Relaxed structures: P63/mmc La(0001) on Pm-3m CsPbF3(110)

8 cells of La(0001) on 3 of CsPbF3(110), with [1-100] along [1-10]; the film is strained by +4.5% and −4.0% in the plane and −0.3% along its normal. The learned potential PET-MAD placed the film on the substrate, for up to three pairs of terminations. DFT then relaxed up to 6 Å on each side of the interface, with the rest of the substrate held and the rest of the film rigid, and the same atoms of each slab alone.

The strained slab of P63/mmc La(0001) alone (La32), relaxed in r2SCAN+rVV10:
32
Lattice="0 6.7903 0 -14.4045 0 0 0 0 21.6" pbc="T T F"
La -6.53 0.594 6.244
La -10.195 0.65 6.235
La -11.89 4.04 6.249
La -1.151 3.996 6.228
La -2.873 0.699 6.266
La -13.758 0.755 6.294
La -8.301 4.149 6.299
La -4.801 4.099 6.26
La -8.333 2.154 9.013
La -4.76 2.169 9.022
La -2.921 5.547 9.014
La -13.762 5.561 9.012
La -11.918 2.148 9.078
La -1.142 2.156 9.126
La -6.509 5.541 9.15
La -10.153 5.563 9.071
La -13.759 0.235 12.319
La -10.158 0.235 12.319
La -6.557 0.235 12.319
La -2.955 0.235 12.319
La -11.958 3.63 12.319
La -8.357 3.63 12.319
La -4.756 3.63 12.319
La -1.155 3.63 12.319
La -11.99 1.261 15.084
La -8.389 1.261 15.084
La -4.788 1.261 15.084
La -1.187 1.261 15.084
La -13.791 4.657 15.084
La -10.19 4.657 15.084
La -6.588 4.657 15.084
La -2.987 4.657 15.084
